Relaxed crystal structures

Cu2NiGe (P-3m1), relaxed in r2SCAN:
{"group": "P-3m1", "cell": {"a": 5.107, "c": 6.323}, "sites": [["Ge", "1a", 0, 0, 0], ["Ni", "3e", 0.5, 0, 0], ["Ge", "2d", "1/3", "2/3", 0.3118], ["Cu", "6i", 0.8317, 0.1683, 0.3364]]}

Ni2ZnGe (Fm-3m), relaxed in OFR2:
{"group": "Fm-3m", "cell": {"a": 5.717}, "sites": [["Ge", "4a", 0, 0, 0], ["Zn", "4b", 0.5, 0.5, 0.5], ["Ni", "8c", 0.25, 0.25, 0.25]]}

Ni6Au11Ge7 (P21), relaxed in r2SCAN:
{"group": "P2_1", "cell": {"a": 5.43, "b": 5.727, "c": 24.481, "beta": 84.64}, "sites": [["Ni", "2a", 0.7295, 0.8109, 0.0344], ["Ni", "2a", 0.2292, 0.6929, 0.0357], ["Ge", "2a", 0.5462, 0.4167, 0.0348], ["Ge", "2a", 0.0444, 0.0864, 0.0349], ["Ni", "2a", 0.7144, 0.1936, 0.1043], ["Ni", "2a", 0.2121, 0.31, 0.1043], ["Ge", "2a", 0.893, 0.5882, 0.1059], ["Ge", "2a", 0.4013, 0.9175, 0.1057], ["Ni", "2a", 0.6629, 0.8138, 0.1748], ["Ni", "2a", 0.1675, 0.6887, 0.1703], ["Ge", "2a", 0.4998, 0.428, 0.1739], ["Ge", "2a", -0.0037, 0.0723, 0.1743], ["Au", "2a", 0.642, 0.1742, 0.253], ["Au", "2a", 0.7718, 0.6828, 0.2738], ["Au", "2a", 0.1382, 0.3395, 0.2489], ["Au", "2a", 0.2632, 0.8438, 0.2649], ["Au", "2a", 0.4914, -0.0188, 0.3583], ["Au", "2a", 0.3723, 0.4695, 0.3421], ["Au", "2a", -0.127, 0.3211, 0.3534], ["Au", "2a", -0.0033, 0.8267, 0.3738], ["Ge", "2a", 0.235, -0.0401, 0.462], ["Au", "2a", 0.1139, 0.4243, 0.4496], ["Au", "2a", 0.5942, 0.6191, 0.4392], ["Au", "2a", 0.7018, 1.1211, 0.4566]]}

Au2NiGe (P21), no spin, relaxed in r2SCAN:
{"group": "P2_1", "cell": {"a": 5.42, "b": 5.691, "c": 24.687, "beta": 84.9}, "sites": [["Ni", "2a", 0.73, 0.8109, 0.0345], ["Ni", "2a", 0.2301, 0.691, 0.0352], ["Ge", "2a", 0.5471, 0.414, 0.0349], ["Ge", "2a", 0.0461, 0.0871, 0.0348], ["Ni", "2a", 0.7164, 0.1922, 0.1042], ["Ni", "2a", 0.215, 0.3086, 0.1041], ["Ge", "2a", 0.8958, 0.5883, 0.1052], ["Ge", "2a", 0.4014, 0.9145, 0.1052], ["Ni", "2a", 0.6664, 0.8141, 0.1734], ["Ni", "2a", 0.1688, 0.6861, 0.1701], ["Ge", "2a", 0.504, 0.426, 0.1734], ["Ge", "2a", 0.0007, 0.0739, 0.1742], ["Au", "2a", 0.6496, 0.173, 0.2529], ["Au", "2a", 0.7724, 0.677, 0.2709], ["Au", "2a", 0.148, 0.3393, 0.2492], ["Au", "2a", 0.2675, 0.8434, 0.2638], ["Au", "2a", 0.4896, -0.0163, 0.3578], ["Au", "2a", 0.3825, 0.4763, 0.3429], ["Au", "2a", -0.12, 0.3187, 0.3529], ["Au", "2a", -0.0119, 0.8246, 0.3674], ["Au", "2a", 0.2153, -0.0393, 0.4603], ["Au", "2a", 0.1194, 0.4467, 0.4464], ["Au", "2a", 0.609, 0.6204, 0.4415], ["Au", "2a", 0.7125, 1.1155, 0.4555]]}

Ni27Au14Ge10 (P-3), relaxed in r2SCAN:
{"group": "P-3", "cell": {"a": 4.987, "c": 30.936}, "sites": [["Ge", "1a", 0, 0, 0], ["Ni", "3e", 0.5, 0, 0], ["Ge", "2d", "1/3", "2/3", 0.0662], ["Ni", "6g", 0.8335, 0.6669, 0.066], ["Ge", "2d", "1/3", "2/3", 0.8683], ["Ni", "6g", 0.1661, 0.3326, 0.1322], ["Ge", "2c", 0, 0, 0.1991], ["Ni", "6g", 0.5013, 0.002, 0.1978], ["Ge", "2d", "1/3", "2/3", 0.2614], ["Ni", "6g", 0.8319, 0.6655, 0.2644], ["Au", "2c", 0, 0, 0.3383], ["Au", "2d", "1/3", "2/3", 0.6606], ["Au", "2d", "1/3", "2/3", 0.3447], ["Au", "6g", 0.3312, 0.0021, 0.4207], ["Ge", "1b", 0, 0, 0.5], ["Au", "2d", "1/3", "2/3", 0.5001]]}

Ni45Ag14Ge16 (P-3), relaxed in r2SCAN:
{"group": "P-3", "cell": {"a": 4.988, "c": 42.974}, "sites": [["Ge", "1a", 0, 0, 0], ["Ni", "3e", 0.5, 0, 0], ["Ge", "2d", "1/3", "2/3", 0.0475], ["Ni", "6g", 0.8333, 0.6666, 0.0475], ["Ge", "2d", "1/3", "2/3", 0.9049], ["Ni", "6g", 0.1667, 0.3334, 0.095], ["Ge", "2c", 0, 0, 0.1424], ["Ni", "6g", 0.4998, -0.0003, 0.1426], ["Ge", "2d", "1/3", "2/3", 0.1903], ["Ni", "6g", 0.8336, 0.6671, 0.19], ["Ge", "2d", "1/3", "2/3", 0.7629], ["Ni", "6g", 0.1661, 0.3323, 0.2377], ["Ge", "2c", 0, 0, 0.286], ["Ni", "6g", 0.5015, 0.0028, 0.2849], ["Ge", "2d", "1/3", "2/3", 0.3301], ["Ni", "6g", 0.8322, 0.6648, 0.3333], ["Ag", "2c", 0, 0, 0.3868], ["Ag", "2d", "1/3", "2/3", 0.6122], ["Ag", "2d", "1/3", "2/3", 0.3901], ["Ag", "6g", 0.3317, 0.0008, 0.4438], ["Ge", "1b", 0, 0, 0.5], ["Ag", "2d", "1/3", "2/3", 0.5001]]}

Ni48Ag13Ge17 (P3), relaxed in r2SCAN:
{"group": "P3", "cell": {"a": 4.986, "c": 44.694}, "sites": [["Ge", "1a", 0, 0, 0.0026], ["Ni", "3d", 0.5004, 0.0009, 0.9992], ["Ge", "1b", "1/3", "2/3", 0.045], ["Ni", "3d", 0.8317, 0.6634, 0.0457], ["Ge", "1c", "2/3", "1/3", 0.0918], ["Ni", "3d", 0.167, 0.334, 0.0911], ["Ge", "1a", 0, 0, 0.1368], ["Ni", "3d", 0.4997, -0.0005, 0.137], ["Ge", "1b", "1/3", "2/3", 0.1828], ["Ni", "3d", 0.8334, 0.6669, 0.1827], ["Ge", "1c", "2/3", "1/3", 0.2283], ["Ni", "3d", 0.1666, 0.3333, 0.2284], ["Ge", "1a", 0, 0, 0.2741], ["Ni", "3d", 0.5, 0, 0.274], ["Ge", "1b", "1/3", "2/3", 0.3197], ["Ni", "3d", 0.8333, 0.6666, 0.3197], ["Ge", "1c", "2/3", "1/3", 0.3655], ["Ni", "3d", 0.1667, 0.3334, 0.3654], ["Ge", "1a", 0, 0, 0.4111], ["Ni", "3d", 0.5, -0.0001, 0.4111], ["Ge", "1b", "1/3", "2/3", 0.4569], ["Ni", "3d", 0.8334, 0.6667, 0.4568], ["Ge", "1c", "2/3", "1/3", 0.5024], ["Ni", "3d", 0.1665, 0.333, 0.5025], ["Ge", "1a", 0, 0, 0.5485], ["Ni", "3d", 0.5003, 0.0004, 0.5482], ["Ge", "1b", "1/3", "2/3", 0.5935], ["Ni", "3d", 0.8326, 0.6656, 0.5941], ["Ge", "1c", "2/3", "1/3", 0.6406], ["Ni", "3d", 0.1684, 0.3364, 0.6394], ["Ge", "1a", 0, 0, 0.6828], ["Ni", "3d", 0.4988, -0.0015, 0.6861], ["Ag", "1a", 0, 0, 0.7402], ["Ag", "1b", "1/3", "2/3", 0.7384], ["Ag", "1c", "2/3", "1/3", 0.738], ["Ag", "3d", 0.3361, 0.0043, 0.7924], ["Ge", "1a", 0, 0, 0.8425], ["Ag", "1b", "1/3", "2/3", 0.843], ["Ag", "3d", 0.6696, 0.0048, 0.8931], ["Ag", "1a", 0, 0, 0.9453], ["Ag", "1b", "1/3", "2/3", 0.9473], ["Ag", "1c", "2/3", "1/3", 0.947]]}

Ni48Ag13Ge18 (P-3), relaxed in r2SCAN:
{"group": "P-3", "cell": {"a": 4.992, "c": 44.982}, "sites": [["Ni", "6g", 0.0005, 0.5002, 0.2959], ["Ni", "6g", 0, 0.5, 0.5681], ["Ni", "6g", 0.0019, 0.5013, 0.8409], ["Ni", "6g", 0.1666, 0.3333, 0.3866], ["Ni", "6g", 0.1667, 0.3334, 0.5227], ["Ni", "6g", 0.1665, 0.3331, 0.6588], ["Ni", "6g", 0.1671, 0.3342, 0.2503], ["Ni", "6g", 0.168, 0.3361, 0.7947], ["Ag", "1a", 0, 0, 0], ["Ag", "2c", 0, 0, 0.1047], ["Ag", "2d", "1/3", "2/3", 0.1079], ["Ag", "2d", "1/3", "2/3", 0.8928], ["Ag", "6g", 0.0002, 0.3371, 0.0537], ["Ge", "2c", 0, 0, 0.1621], ["Ge", "2c", 0, 0, 0.2956], ["Ge", "2c", 0, 0, 0.432], ["Ge", "2d", "1/3", "2/3", 0], ["Ge", "2d", "1/3", "2/3", 0.2043], ["Ge", "2d", "1/3", "2/3", 0.3413], ["Ge", "2d", "1/3", "2/3", 0.4773], ["Ge", "2d", "1/3", "2/3", 0.6135], ["Ge", "2d", "1/3", "2/3", 0.7491]]}
